Relaxed point defects in Zn2SiO4 (Pnma)

Each is one defect in a periodic cell, named by the atoms that it adds and removes. Nearby atoms may have rearranged, and its site needn't be the most stable one. Unless it was free, the lattice is the bulk crystal's, which may come from another functional.

Co in place of one Zn atom (CoO64Si16Zn31, charge +1, atomic moments summing to 3.8 μB), loosely relaxed in r2SCAN:
112
Lattice="0 -6.6572 -10.1281 0 6.6572 -10.1281 10.2786 -6.6572 0" pbc="T T T"
Si 9.32 -5.024 -18.619
Zn 6.758 -3.338 -18.618
O 1.213 -1.594 -18.482
O 9.183 -5.002 -16.999
Zn 3.57 -3.334 -16.852
Si 0.956 -1.636 -16.829
O 6.825 -3.003 -16.688
O 9.66 -8.314 -16.456
O 4.53 -1.66 -16.546
O 1.69 -2.977 -16.28
O 1.671 -0.298 -16.246
Zn 8.678 -6.656 -16.059
Zn 8.688 -3.332 -16.073
Si 6.099 -1.667 -16.088
O 3.996 -4.998 -15.935
O 6.277 -1.67 -14.466
Si 4.195 -4.992 -14.314
Zn 1.601 -3.327 -14.337
Zn 1.595 0.03 -14.293
O 8.622 -6.323 -14.138
O 8.602 -3.653 -14.145
O 0.627 1.691 -13.976
O 5.757 -4.998 -13.861
O 3.451 -6.319 -13.711
O 3.463 -3.653 -13.728
O 3.467 0.338 -13.72
Zn 6.732 -0.001 -13.551
Zn 6.752 -6.652 -13.535
Si 9.336 -4.98 -13.54
Zn 6.735 -3.333 -13.545
O 1.141 -1.661 -13.416
O 9.134 -4.98 -11.919
Zn 3.568 -6.668 -11.811
Zn 3.516 -3.326 -11.804
Si 0.933 -1.664 -11.794
Zn 3.537 -0.006 -11.79
Si 0.927 4.981 -11.745
O 6.805 -9.657 -11.612
O 6.81 -6.981 -11.603
O 6.794 -3.01 -11.612
O 6.781 -0.341 -11.616
O 4.494 -1.677 -11.452
O 4.511 -8.319 -11.436
O 9.647 -8.315 -11.35
O 9.649 -1.658 -11.302
O 1.647 -3.012 -11.195
O 1.669 -0.338 -11.188
O 1.683 3.668 -11.157
O 1.682 -7.008 -11.066
Zn 8.675 -9.975 -11.034
Si 6.088 -8.32 -11.011
Zn 8.682 -6.651 -11.008
Zn 8.647 -3.329 -10.993
Si 6.061 -1.679 -11.013
Zn 8.627 -0.002 -11.031
O 3.944 -5.005 -10.856
O 3.997 1.662 -10.874
O 6.292 -8.324 -9.389
O 6.264 -1.686 -9.391
Zn 1.594 -3.308 -9.273
Zn 1.596 0.004 -9.262
Si 4.208 1.659 -9.255
Co 1.617 -6.643 -9.225
Si 4.172 -4.986 -9.244
Zn 1.638 3.295 -9.244
O 8.644 -10.336 -9.099
O 8.619 -6.322 -9.076
O 8.596 -3.655 -9.064
O 8.607 0.3 -9.086
O 0.64 -5.07 -8.965
O 0.626 1.677 -8.915
O 5.722 -5.025 -8.779
O 5.777 1.656 -8.813
O 3.463 0.334 -8.658
O 3.49 3.004 -8.655
O 3.384 -6.325 -8.636
O 3.427 -3.679 -8.629
Zn 6.768 -6.664 -8.471
Si 9.336 -4.986 -8.471
Zn 6.726 -3.35 -8.461
Zn 6.724 -0.022 -8.476
O 1.131 -1.671 -8.34
O 9.145 -4.989 -6.85
Zn 3.564 -6.658 -6.655
Zn 3.538 -3.309 -6.698
Si 0.938 -1.663 -6.716
Zn 3.539 -0.003 -6.732
O 6.824 -6.985 -6.545
O 6.813 -2.999 -6.539
O 6.824 -0.329 -6.546
O 4.521 -1.657 -6.396
O 9.654 -8.322 -6.268
O 1.669 -2.992 -6.107
O 1.67 -0.325 -6.131
Zn 8.686 -6.656 -5.932
Zn 8.678 -3.322 -5.939
Si 6.087 -1.66 -5.946
O 4.006 -4.981 -5.802
O 6.283 -1.656 -4.325
Si 4.199 -4.981 -4.176
Zn 1.603 -3.301 -4.173
Zn 1.594 0.018 -4.213
O 8.606 -6.326 -4.005
O 8.61 -3.649 -4.01
O 0.623 1.674 -3.868
O 5.764 -4.989 -3.734
O 3.468 -3.645 -3.586
Si 9.335 -4.988 -3.419
Zn 6.739 -3.327 -3.417
O 1.17 -1.621 -3.223
O 9.15 -4.998 -1.793
Zn 3.553 -3.331 -1.66

Co in place of one Zn atom (CoO64Si16Zn31, charge +3), relaxed in r2SCAN:
112
Lattice="0 -6.6572 -10.1281 0 6.6572 -10.1281 10.2786 -6.6572 0" pbc="T T T"
Si 9.333 -5.023 -18.602
Zn 6.774 -3.353 -18.619
O 1.225 -1.586 -18.522
O 9.197 -4.999 -16.988
Zn 3.609 -3.341 -16.849
Si 0.961 -1.628 -16.837
O 6.831 -2.995 -16.695
Zn 3.558 0 -16.743
O 4.534 -1.643 -16.565
O 9.661 -8.321 -16.492
O 1.711 -2.962 -16.31
O 1.651 -0.277 -16.266
Zn 8.684 -6.663 -16.054
Zn 8.688 -3.324 -16.06
Si 6.103 -1.661 -16.088
O 4.003 -5.003 -15.926
O 6.272 -1.671 -14.466
Zn 1.604 -3.318 -14.353
Si 4.202 -4.987 -14.306
Zn 1.585 0.052 -14.294
O 8.639 -6.314 -14.142
O 8.601 -3.65 -14.14
O 0.639 1.722 -13.964
O 5.763 -5.002 -13.851
O 3.449 -6.3 -13.677
O 3.465 -3.642 -13.74
O 3.463 0.343 -13.733
Zn 6.77 -6.652 -13.533
Si 9.346 -4.969 -13.53
Zn 6.733 -3.331 -13.546
Zn 6.729 -0.004 -13.549
O 1.143 -1.649 -13.428
O 9.133 -4.981 -11.913
Zn 3.622 -6.678 -11.8
Zn 3.496 -3.308 -11.826
Si 0.918 -1.651 -11.808
Zn 3.533 -0.011 -11.801
Si 0.933 4.939 -11.664
O 6.81 -9.662 -11.619
O 6.799 -6.986 -11.601
O 6.782 -3.022 -11.614
O 6.786 -0.358 -11.613
O 4.51 -8.335 -11.415
O 9.632 -8.304 -11.364
O 4.484 -1.68 -11.445
O 9.654 -1.676 -11.258
O 1.625 -3.005 -11.198
O 1.666 -0.337 -11.187
O 1.696 3.619 -11.122
Zn 8.679 -9.971 -11.048
Si 6.093 -8.332 -11.002
Zn 8.671 -6.645 -10.998
Zn 8.623 -3.348 -10.976
Si 6.052 -1.691 -11.009
Zn 8.625 -0.006 -11.041
O 1.729 -7.083 -10.882
O 3.888 -4.996 -10.858
O 4.019 1.643 -10.874
O 6.305 -8.343 -9.384
O 6.26 -1.711 -9.387
Si 4.094 -4.962 -9.255
Zn 1.596 -3.228 -9.28
Zn 1.601 0.019 -9.264
Si 4.24 1.641 -9.257
Co 1.528 -6.631 -9.165
Zn 1.669 3.247 -9.22
O 8.688 -10.341 -9.108
O 8.603 -6.329 -9.066
O 8.549 -3.677 -9.052
O 8.671 0.289 -9.086
O 0.711 -5.053 -8.883
O 0.61 1.677 -8.902
O 5.814 1.63 -8.823
O 5.623 -5.083 -8.747
O 3.471 0.331 -8.653
O 3.213 -6.288 -8.638
O 3.397 -3.646 -8.619
O 3.523 2.988 -8.649
Zn 6.758 -6.681 -8.463
Si 9.316 -4.992 -8.457
Zn 6.753 -0.056 -8.486
Zn 6.68 -3.389 -8.449
O 1.123 -1.638 -8.316
O 9.141 -4.989 -6.836
Zn 3.526 -3.285 -6.68
Si 0.932 -1.64 -6.692
Zn 3.535 0.004 -6.729
O 6.843 -0.344 -6.557
O 6.826 -6.977 -6.538
O 6.793 -3.012 -6.536
O 4.52 -1.645 -6.392
O 9.648 -8.312 -6.243
O 1.669 -2.961 -6.071
O 1.669 -0.308 -6.102
Zn 8.679 -6.648 -5.919
Zn 8.661 -3.322 -5.941
Si 6.088 -1.66 -5.943
O 3.999 -4.968 -5.81
O 6.29 -1.65 -4.324
Si 4.202 -4.976 -4.182
Zn 1.6 0.043 -4.193
Zn 1.62 -3.267 -4.141
O 8.609 -6.324 -3.991
O 8.606 -3.651 -4.01
O 0.626 1.693 -3.87
O 5.767 -4.993 -3.74
O 3.48 -3.64 -3.577
Si 9.34 -4.982 -3.411
Zn 6.734 -3.327 -3.425
O 1.237 -1.573 -3.12
O 9.171 -5.001 -1.783
Zn 3.575 -3.354 -1.648

Co in place of one Zn atom (CoO64Si16Zn31, charge -1, atomic moments summing to 2.4 μB), relaxed in r2SCAN:
112
Lattice="0 -6.6572 -10.1281 0 6.6572 -10.1281 10.2786 -6.6572 0" pbc="T T T"
Si 9.326 -4.978 -18.593
Zn 6.723 -3.329 -18.584
O 1.148 -1.673 -18.476
O 9.141 -4.988 -16.971
Zn 3.543 -3.327 -16.86
Si 0.946 -1.668 -16.858
O 6.811 -3 -16.653
O 4.518 -1.664 -16.518
O 9.658 -8.322 -16.41
O 1.677 -3 -16.257
O 1.669 -0.325 -16.268
Zn 8.686 -6.661 -16.058
Zn 8.681 -3.322 -16.051
Si 6.081 -1.663 -16.062
O 4.004 -4.996 -15.942
O 6.272 -1.663 -14.439
Si 4.195 -4.994 -14.319
Zn 1.597 -3.33 -14.329
Zn 1.597 0.004 -14.336
O 8.607 -6.33 -14.127
O 8.604 -3.658 -14.122
O 0.621 1.665 -13.99
O 5.76 -4.995 -13.868
O 3.46 -6.324 -13.721
O 3.469 -3.653 -13.73
O 3.464 0.327 -13.73
Zn 6.738 -6.654 -13.525
Si 9.337 -4.995 -13.532
Zn 6.734 -3.333 -13.525
Zn 6.739 0.004 -13.523
O 1.128 -1.661 -13.416
O 9.146 -4.996 -11.91
Zn 3.531 -6.659 -11.785
Zn 3.549 -3.322 -11.799
Si 0.944 -1.661 -11.793
Zn 3.542 0 -11.799
O 6.811 -9.657 -11.596
O 6.817 -6.987 -11.594
O 6.812 -3.002 -11.593
O 6.818 -0.33 -11.593
O 4.517 -8.319 -11.46
O 4.522 -1.659 -11.456
O 9.66 -8.323 -11.33
O 9.657 -1.669 -11.335
O 1.67 -6.993 -11.194
O 1.681 -2.994 -11.202
O 1.672 -0.323 -11.202
O 1.676 3.652 -11.202
Zn 8.678 -9.98 -10.988
Si 6.081 -8.321 -11.003
Zn 8.684 -6.662 -10.989
Zn 8.682 -3.329 -10.99
Si 6.085 -1.664 -11.001
Zn 8.687 -0.004 -10.994
O 4.009 -4.989 -10.88
O 4.01 1.665 -10.881
O 6.268 -8.321 -9.38
O 6.277 -1.666 -9.378
Co 1.571 -6.621 -9.256
Si 4.199 -4.994 -9.257
Zn 1.604 -3.316 -9.271
Zn 1.596 0.008 -9.27
Si 4.199 1.661 -9.258
Zn 1.6 3.327 -9.271
O 8.588 -10.306 -9.059
O 8.607 -6.331 -9.058
O 8.602 -3.659 -9.06
O 8.615 0.334 -9.063
O 0.609 -4.957 -8.921
O 0.62 1.666 -8.927
O 5.762 -4.996 -8.796
O 5.762 1.659 -8.802
O 3.465 -6.329 -8.669
O 3.466 -3.659 -8.664
O 3.465 0.326 -8.667
O 3.47 2.997 -8.664
Zn 6.737 -6.657 -8.46
Si 9.337 -4.993 -8.467
Zn 6.735 -3.334 -8.459
Zn 6.746 0.002 -8.464
O 1.133 -1.657 -8.347
O 9.15 -4.993 -6.844
Zn 3.539 -6.663 -6.742
Zn 3.545 -3.326 -6.732
Si 0.944 -1.661 -6.725
Zn 3.542 -0.003 -6.735
O 6.817 -6.987 -6.528
O 6.814 -3.002 -6.528
O 6.818 -0.331 -6.533
O 4.52 -1.664 -6.394
O 9.659 -8.321 -6.269
O 1.676 -2.998 -6.136
O 1.674 -0.326 -6.131
Zn 8.684 -6.659 -5.925
Zn 8.685 -3.325 -5.928
Si 6.084 -1.664 -5.938
O 4.005 -4.996 -5.819
O 6.273 -1.663 -4.315
Si 4.196 -4.996 -4.196
Zn 1.596 -3.332 -4.205
Zn 1.595 0.004 -4.201
O 8.608 -6.327 -3.994
O 8.605 -3.656 -3.997
O 0.622 1.667 -3.854
O 5.76 -4.995 -3.742
O 3.466 -3.659 -3.605
Si 9.337 -4.99 -3.402
Zn 6.734 -3.332 -3.4
O 1.132 -1.665 -3.287
O 9.145 -4.99 -1.779
Zn 3.545 -3.325 -1.673
Si 0.942 -1.669 -1.663

Co in place of one Zn atom (CoO64Si16Zn31, charge +2, atomic moments summing to 4.8 μB), loosely relaxed in r2SCAN:
112
Lattice="0 -6.6572 -10.1281 0 6.6572 -10.1281 10.2786 -6.6572 0" pbc="T T T"
Si 9.323 -5.034 -18.617
Zn 6.772 -3.342 -18.62
O 1.197 -1.581 -18.489
O 9.188 -5.005 -16.998
Zn 3.579 -3.338 -16.856
Si 0.956 -1.637 -16.823
O 6.829 -3 -16.692
O 9.659 -8.313 -16.457
O 4.532 -1.659 -16.549
O 1.693 -2.979 -16.289
O 1.674 -0.3 -16.243
Zn 8.672 -6.655 -16.06
Zn 8.69 -3.332 -16.075
Si 6.102 -1.666 -16.09
O 3.998 -5 -15.936
O 6.276 -1.669 -14.468
Si 4.197 -4.991 -14.317
Zn 1.6 -3.328 -14.342
Zn 1.595 0.031 -14.289
O 8.622 -6.319 -14.14
O 8.602 -3.654 -14.148
O 0.63 1.694 -13.976
O 5.758 -4.999 -13.86
O 3.45 -6.314 -13.705
O 3.462 -3.654 -13.73
O 3.469 0.341 -13.723
Zn 6.731 -0.001 -13.554
Zn 6.755 -6.653 -13.535
Si 9.339 -4.978 -13.538
Zn 6.736 -3.332 -13.55
O 1.143 -1.663 -13.419
O 9.134 -4.979 -11.918
Zn 3.589 -6.666 -11.813
Zn 3.506 -3.321 -11.809
Si 0.928 -1.665 -11.798
Zn 3.536 -0.005 -11.791
Si 0.926 4.972 -11.745
O 6.808 -9.654 -11.612
O 6.806 -6.983 -11.604
O 6.792 -3.008 -11.617
O 6.781 -0.345 -11.621
O 4.489 -1.679 -11.454
O 4.509 -8.321 -11.429
O 9.641 -8.314 -11.356
O 9.649 -1.659 -11.303
O 1.637 -3.015 -11.194
O 1.67 -0.342 -11.19
O 1.681 3.661 -11.157
Zn 8.679 -9.978 -11.033
Si 6.087 -8.321 -11.004
O 1.692 -7.023 -11.037
Zn 8.68 -6.649 -11.007
Zn 8.642 -3.33 -10.993
Si 6.056 -1.679 -11.013
Zn 8.624 0 -11.029
O 3.941 -5.001 -10.855
O 3.997 1.663 -10.877
O 6.295 -8.327 -9.385
O 6.26 -1.689 -9.391
Zn 1.586 -3.308 -9.274
Zn 1.597 0.002 -9.265
Si 4.211 1.662 -9.258
Co 1.622 -6.657 -9.225
Si 4.171 -4.972 -9.248
Zn 1.638 3.284 -9.248
O 8.664 -10.337 -9.1
O 8.614 -6.32 -9.078
O 8.594 -3.657 -9.066
O 8.603 0.296 -9.085
O 0.653 -5.093 -8.953
O 0.626 1.674 -8.915
O 5.716 -5.026 -8.776
O 5.779 1.658 -8.816
O 3.463 0.338 -8.66
O 3.488 3.006 -8.657
O 3.353 -6.299 -8.627
O 3.422 -3.669 -8.628
Zn 6.769 -6.665 -8.469
Si 9.335 -4.987 -8.47
Zn 6.729 -3.348 -8.458
Zn 6.721 -0.024 -8.477
O 1.128 -1.671 -8.342
O 9.145 -4.987 -6.85
Zn 3.535 -3.303 -6.694
Si 0.935 -1.662 -6.719
Zn 3.54 -0.001 -6.738
Zn 3.57 -6.66 -6.638
O 6.824 -6.981 -6.544
O 6.809 -3 -6.537
O 6.821 -0.33 -6.547
O 4.519 -1.655 -6.393
O 9.652 -8.319 -6.267
O 1.669 -2.988 -6.104
O 1.673 -0.327 -6.131
Zn 8.685 -6.654 -5.933
Zn 8.675 -3.323 -5.937
Si 6.086 -1.66 -5.943
O 4.008 -4.977 -5.805
O 6.283 -1.656 -4.322
Si 4.202 -4.978 -4.18
Zn 1.604 -3.299 -4.173
Zn 1.595 0.021 -4.217
O 8.605 -6.324 -4.006
O 8.611 -3.651 -4.009
O 0.625 1.674 -3.87
O 5.766 -4.987 -3.736
O 3.469 -3.643 -3.587
Si 9.337 -4.989 -3.415
Zn 6.741 -3.326 -3.416
O 1.179 -1.615 -3.217
O 9.155 -4.999 -1.791
Zn 3.554 -3.333 -1.662

Co in place of one Zn atom (CoO160Si40Zn79, atomic moments summing to 2.9 μB), relaxed in r2SCAN:
280
Lattice="-10.2786 -6.6572 10.1281 10.2786 -6.6572 10.1281 0 6.6572 15.1922" pbc="T T T"
Si 0.945 -1.665 3.415
O -0.625 -1.664 3.849
O 1.668 -0.327 4.013
Zn -1.6 -0.004 4.182
Zn 1.602 -3.331 5.944
Zn 1.606 0.004 5.944
O -1.668 -3.659 6.114
O -1.668 0.329 6.113
O 0.627 1.665 6.269
O 3.468 -3.658 6.546
Zn -3.533 -3.333 6.714
Si -0.94 1.664 6.711
O 1.141 -1.663 6.859
O -1.141 -4.994 8.333
O -1.14 1.664 8.332
Zn 3.533 -3.325 8.476
Si 0.942 -1.662 8.481
O -3.467 -3.001 8.645
O -3.468 -0.331 8.646
O 4.514 -1.665 8.8
O -0.625 -1.663 8.923
O 1.669 -2.998 9.078
O 1.671 -0.328 9.077
Zn -1.601 -3.326 9.249
Si -4.195 -1.666 9.242
Zn -1.604 -0.003 9.248
O -6.282 -4.993 9.391
O 3.996 -4.992 9.391
O -3.995 -1.665 10.864
Zn 1.604 -6.654 11.007
Co -8.678 -6.633 11.004
Si -6.079 -4.988 11.013
Si 4.195 -4.993 11.013
Zn 1.601 -3.331 11.007
Zn 1.607 0.004 11.007
O -1.671 -6.329 11.178
O 8.61 -6.324 11.177
O -1.67 -3.66 11.178
O -1.671 0.328 11.178
O -1.669 2.997 11.178
O 0.625 -4.993 11.333
O 0.625 1.663 11.332
O -4.513 -4.995 11.458
O 5.762 -4.993 11.456
O -6.812 -6.321 11.61
O 3.468 -6.328 11.609
O -6.808 -3.653 11.61
O 3.467 -3.658 11.61
O 3.471 0.33 11.609
Zn -3.536 -6.657 11.782
Zn 6.743 -6.654 11.781
Si -0.942 -4.995 11.776
Si 9.33 -4.986 11.776
Zn -3.534 -3.332 11.781
Zn 6.736 -3.33 11.782
Zn -3.536 0.002 11.78
Si -0.942 1.662 11.776
O 1.141 -1.663 11.923
O -1.141 -4.994 13.397
O 9.136 -4.991 13.398
O -1.141 1.662 13.397
Si 0.943 -8.32 13.544
Zn -6.744 -6.662 13.537
Zn 3.539 -6.661 13.538
Zn -6.741 -3.325 13.542
Zn 3.534 -3.325 13.541
Si 0.942 -1.663 13.544
Zn 3.538 -0.002 13.538
O -3.467 -6.988 13.711
O 6.812 -6.988 13.71
O -3.467 -2.999 13.711
O 6.81 -2.999 13.713
O -3.468 -0.329 13.711
O -5.763 -8.322 13.864
O 4.517 -8.322 13.865
O -5.763 -1.664 13.866
O 4.514 -1.665 13.866
O -0.624 -8.321 13.987
O -0.624 -1.664 13.987
O -0.627 4.991 13.984
O 1.672 -6.986 14.14
O 1.669 -2.998 14.141
O 1.672 -0.329 14.141
O 1.668 3.653 14.137
Si -4.196 -8.322 14.307
Si 6.084 -8.323 14.307
Zn -1.604 -6.661 14.314
Zn -1.601 -3.327 14.313
Zn 8.676 -3.324 14.314
Si -4.195 -1.664 14.308
Si 6.081 -1.665 14.309
Zn -1.604 -0.004 14.313
Zn -1.603 3.329 14.313
O -6.282 -4.994 14.454
O 3.997 -4.993 14.455
O 3.999 1.665 14.454
O -3.997 -8.322 15.929
O 6.284 -8.322 15.929
O -3.994 -1.664 15.929
O 6.282 -1.664 15.931
Zn 1.601 -9.987 16.071
Zn 1.607 -6.652 16.07
Si -6.081 -4.992 16.076
Si 4.197 -4.991 16.076
Zn -8.676 -3.33 16.07
Zn 1.602 -3.33 16.071
Zn 1.608 0.005 16.071
Si 4.199 1.666 16.076
Zn 1.606 3.328 16.069
O -1.669 -10.315 16.243
O -1.67 -6.329 16.244
O -1.668 -3.659 16.243
O 8.61 -3.658 16.243
O -1.667 0.329 16.243
O -1.668 2.998 16.243
O 0.626 -4.993 16.397
O 0.628 1.664 16.397
O -4.514 -4.992 16.518
O 5.765 -4.993 16.518
O -4.513 1.666 16.519
O 3.468 -10.312 16.673
O -6.808 -6.327 16.673
O 3.47 -6.327 16.673
O -6.81 -3.657 16.672
O 3.468 -3.657 16.674
O 3.473 0.329 16.672
O 3.471 3 16.673
Zn -3.534 -9.99 16.844
Zn -3.537 -6.654 16.844
Zn 6.744 -6.654 16.844
Si -0.941 -4.994 16.84
Zn -3.533 -3.332 16.843
Zn 6.745 -3.332 16.844
Zn -3.534 0.005 16.845
Zn 6.743 0.003 16.847
Si -0.939 1.664 16.84
Zn -3.532 3.325 16.845
O 1.141 -8.319 16.986
O 1.142 -1.662 16.986
O 1.157 4.991 16.989
O -1.14 -11.65 18.463
O -1.14 -4.994 18.462
O -1.138 1.663 18.462
Zn 3.536 -9.982 18.602
Si 0.943 -8.318 18.607
Zn -6.741 -6.66 18.603
Zn 3.539 -6.66 18.603
Zn -6.744 -3.325 18.603
Zn 3.535 -3.324 18.604
Si 0.943 -1.662 18.607
Zn -6.74 -0.003 18.603
Zn 3.539 -0.002 18.602
Zn 3.535 3.331 18.603
O -3.469 -9.657 18.774
O -3.47 -6.987 18.774
O -3.466 -3 18.774
O 6.812 -3 18.775
O -3.468 -0.33 18.774
O 6.81 -0.33 18.776
O -3.465 3.657 18.775
O 4.516 -8.322 18.929
O -5.763 -1.665 18.929
O 4.516 -1.665 18.931
O -0.624 -8.321 19.052
O -0.624 -1.663 19.05
O 1.672 -9.653 19.205
O 1.672 -6.984 19.205
O -8.609 -2.998 19.204
O 1.67 -2.997 19.204
O 1.673 -0.328 19.204
O 1.673 3.659 19.208
Zn -1.604 -9.981 19.377
Si -4.198 -8.322 19.371
Zn -1.605 -6.661 19.377
Zn -1.6 -3.326 19.377
Zn 8.678 -3.326 19.377
Si -4.195 -1.665 19.371
Si 6.083 -1.666 19.372
Zn -1.604 -0.003 19.377
Zn -1.598 3.331 19.376
O -6.281 -4.992 19.518
O 3.997 -4.992 19.519
O -6.282 1.664 19.52
O 3.998 1.665 19.519
O -4 -8.32 20.993
O -3.995 -1.664 20.993
O 6.283 -1.665 20.994
Zn 1.607 -9.978 21.135
Zn 1.607 -6.65 21.134
Si -6.081 -4.992 21.139
Si 4.198 -4.991 21.141
Zn -8.677 -3.332 21.133
Zn 1.602 -3.33 21.134
Zn 1.606 0.004 21.135
Si -6.082 1.667 21.142
Si 4.197 1.665 21.141
O -1.679 -10.311 21.307
O -1.671 -6.328 21.307
O -1.669 -3.658 21.306
O -1.671 0.329 21.307
O 0.618 -11.632 21.461
O 0.625 -4.991 21.461
O 0.626 1.664 21.462
O -4.514 -4.992 21.582
O 5.765 -4.993 21.582
O -4.515 1.665 21.584
O 5.764 1.664 21.584
O 3.471 -6.326 21.738
O -6.811 -3.657 21.736
O 3.468 -3.657 21.737
O -6.811 0.333 21.74
O 3.47 0.33 21.737
Zn -3.537 -6.654 21.91
Si -0.942 -4.993 21.904
Zn -3.534 -3.332 21.907
Zn 6.745 -3.333 21.908
Zn -3.537 0.003 21.91
Zn 6.742 0.003 21.911
Si -0.941 1.663 21.904
O -9.137 -1.663 22.048
O 1.142 -8.315 22.051
O 1.142 -1.663 22.05
O -1.141 -4.993 23.526
Si 0.944 -8.317 23.673
Zn 3.539 -6.658 23.668
Zn -6.744 -3.326 23.666
Zn 3.534 -3.324 23.668
Si -9.338 -1.669 23.669
Si 0.942 -1.663 23.671
Zn -6.746 -0.005 23.669
Zn 3.537 -0.003 23.667
O -3.47 -6.987 23.84
O -3.468 -3 23.838
O 6.81 -3.001 23.839
O -3.47 -0.33 23.839
O 6.81 -0.331 23.84
O -5.764 -1.666 23.994
O 4.515 -1.664 23.994
O -0.623 -8.32 24.116
O -0.625 -1.664 24.114
O 1.672 -9.652 24.269
O 1.673 -6.983 24.27
O 1.67 -2.998 24.269
O -8.609 -0.336 24.268
O 1.671 -0.328 24.269
Zn -1.605 -6.66 24.441
Zn -1.602 -3.326 24.441
Si -4.197 -1.666 24.435
Si 6.083 -1.666 24.437
Zn -1.605 -0.004 24.44
Zn 8.676 -0.004 24.44
O 3.998 -4.991 24.584
O -3.997 -1.666 26.057
O 6.283 -1.665 26.058
Zn 1.607 -6.652 26.2
Si 4.198 -4.99 26.205
Zn 1.603 -3.331 26.199
O -1.669 -6.329 26.372
O -1.668 -3.659 26.371
O 0.626 -4.993 26.526
O -4.512 -4.994 26.646
O 3.472 -6.326 26.802
O 3.469 -3.656 26.802
Si -0.941 -4.994 26.969
Zn -3.533 -3.333 26.972
O 1.142 -8.319 27.114
O 1.141 -1.664 27.114
O -1.14 -4.994 28.59
Si 0.942 -8.32 28.736
Zn 3.536 -3.325 28.733
O -3.467 -3 28.903
O -0.624 -8.321 29.179
O 1.672 -6.985 29.332
O 1.67 -2.998 29.333
Zn -1.605 -6.661 29.507
Zn -1.601 -3.326 29.506
Zn 1.605 -6.653 31.262
O -1.67 -6.328 31.437
O 0.626 -4.992 31.591
Si -0.942 -4.993 32.033

Co in place of one Zn atom (CoO64Si16Zn31, charge +1, atomic moments summing to 3.8 μB), loosely relaxed in HSE06:
112
Lattice="0 -6.6572 -10.1281 0 6.6572 -10.1281 10.2786 -6.6572 0" pbc="T T T"
Si 9.329 -5.032 -18.627
Zn 6.763 -3.345 -18.619
O 1.219 -1.577 -18.48
O 9.187 -5.003 -17.012
Zn 3.573 -3.333 -16.848
Si 0.959 -1.631 -16.831
O 6.828 -3.001 -16.689
O 9.667 -8.315 -16.462
O 4.539 -1.66 -16.543
O 1.692 -2.967 -16.284
O 1.676 -0.299 -16.247
Zn 8.677 -6.657 -16.07
Zn 8.69 -3.334 -16.079
Si 6.103 -1.67 -16.091
O 3.996 -4.997 -15.924
O 6.278 -1.67 -14.473
Si 4.193 -4.992 -14.308
Zn 1.6 -3.324 -14.337
Zn 1.591 0.029 -14.293
O 8.602 -3.659 -14.15
O 8.619 -6.319 -14.146
O 0.623 1.692 -13.976
O 5.752 -4.998 -13.863
O 3.449 -6.314 -13.704
O 3.46 -3.659 -13.725
O 3.463 0.344 -13.717
Zn 6.729 0 -13.552
Zn 6.752 -6.652 -13.54
Si 9.335 -4.981 -13.547
Zn 6.736 -3.334 -13.548
O 1.143 -1.66 -13.406
O 9.133 -4.983 -11.931
Zn 3.567 -6.666 -11.801
Zn 3.517 -3.326 -11.8
Si 0.933 -1.664 -11.789
Zn 3.538 -0.006 -11.785
Si 0.932 4.986 -11.732
O 6.808 -9.652 -11.611
O 6.807 -6.986 -11.607
O 6.798 -3.006 -11.613
O 6.787 -0.346 -11.616
O 4.516 -8.316 -11.43
O 9.649 -8.316 -11.352
O 4.499 -1.679 -11.447
O 9.655 -1.658 -11.304
O 1.649 -3.008 -11.193
O 1.671 -0.344 -11.185
O 1.687 3.673 -11.156
Zn 8.677 -9.979 -11.033
Si 6.089 -8.321 -11.012
O 1.678 -7.005 -11.048
Zn 8.678 -6.652 -11.013
Zn 8.653 -3.331 -11
Si 6.064 -1.68 -11.017
Zn 8.634 0 -11.032
O 3.998 1.663 -10.865
O 3.942 -5.003 -10.844
O 6.292 -8.332 -9.395
O 6.266 -1.687 -9.4
Zn 1.593 -3.304 -9.27
Zn 1.596 0.004 -9.257
Si 4.207 1.661 -9.25
Co 1.612 -6.644 -9.224
Si 4.163 -4.988 -9.238
Zn 1.632 3.299 -9.244
O 8.65 -10.346 -9.097
O 8.611 -6.318 -9.08
O 8.59 -3.663 -9.069
O 8.609 0.299 -9.086
O 0.649 -5.084 -8.963
O 0.621 1.677 -8.914
O 5.71 -5.028 -8.781
O 5.772 1.653 -8.817
O 3.463 0.34 -8.655
O 3.486 3 -8.652
O 3.366 -6.321 -8.637
O 3.424 -3.681 -8.628
Zn 6.762 -6.669 -8.476
Si 9.334 -4.988 -8.479
Zn 6.722 -3.352 -8.466
Zn 6.728 -0.023 -8.481
O 1.132 -1.669 -8.33
O 9.141 -4.989 -6.862
Zn 3.534 -3.306 -6.697
Si 0.939 -1.661 -6.711
Zn 3.539 -0.002 -6.727
Zn 3.568 -6.657 -6.649
O 6.823 -0.335 -6.55
O 6.823 -6.99 -6.548
O 6.811 -2.997 -6.543
O 4.527 -1.657 -6.395
O 9.658 -8.321 -6.269
O 1.669 -2.986 -6.104
O 1.672 -0.33 -6.126
Si 6.088 -1.661 -5.951
Zn 8.684 -6.656 -5.938
Zn 8.677 -3.322 -5.946
O 4.006 -4.977 -5.793
O 6.282 -1.657 -4.334
Si 4.197 -4.981 -4.172
Zn 1.6 -3.298 -4.169
Zn 1.592 0.021 -4.207
O 8.602 -6.32 -4.008
O 8.609 -3.653 -4.014
O 0.618 1.678 -3.867
O 5.758 -4.987 -3.736
O 3.466 -3.648 -3.583
Si 9.334 -4.988 -3.424
Zn 6.741 -3.326 -3.418
O 1.176 -1.618 -3.206
O 9.15 -4.997 -1.803
Zn 3.555 -3.329 -1.655
